Relaxed crystal structures

Mg5CdS6 (P31m), relaxed in r2SCAN:
{"group": "P31m", "cell": {"a": 7.009, "c": 6.52}, "sites": [["Cd", "1a", 0, 0, 0], ["Mg", "2b", "1/3", "2/3", 0.0006], ["Mg", "3c", 0.3359, 0, 0.4986], ["S", "1a", 0, 0, 0.3922], ["S", "2b", "1/3", "2/3", 0.3772], ["S", "3c", 0.3438, 0, 0.8753]]}

HgCd4S5 (I-4), relaxed in r2SCAN:
{"group": "I-4", "cell": {"a": 9.31, "c": 5.888}, "sites": [["Hg", "2a", 0, 0, 0], ["Cd", "8g", 0.1997, 0.4001, 0.0007], ["S", "2c", 0, 0.5, 0.25], ["S", "8g", 0.2016, 0.8992, 0.2519]]}

Cd4ZnS5 (Cmc21), relaxed in r2SCAN:
{"group": "Cmc2_1", "cell": {"a": 20.524, "b": 7.074, "c": 6.637}, "sites": [["Zn", "4a", 0, 0.1604, 0], ["Cd", "8b", 0.1965, 0.1667, 0.0025], ["Cd", "8b", 0.4052, 0.1696, 0.0023], ["S", "4a", 0, 0.1426, 0.3553], ["S", "8b", 0.1994, 0.174, 0.3852], ["S", "8b", 0.4081, 0.174, 0.3868]]}
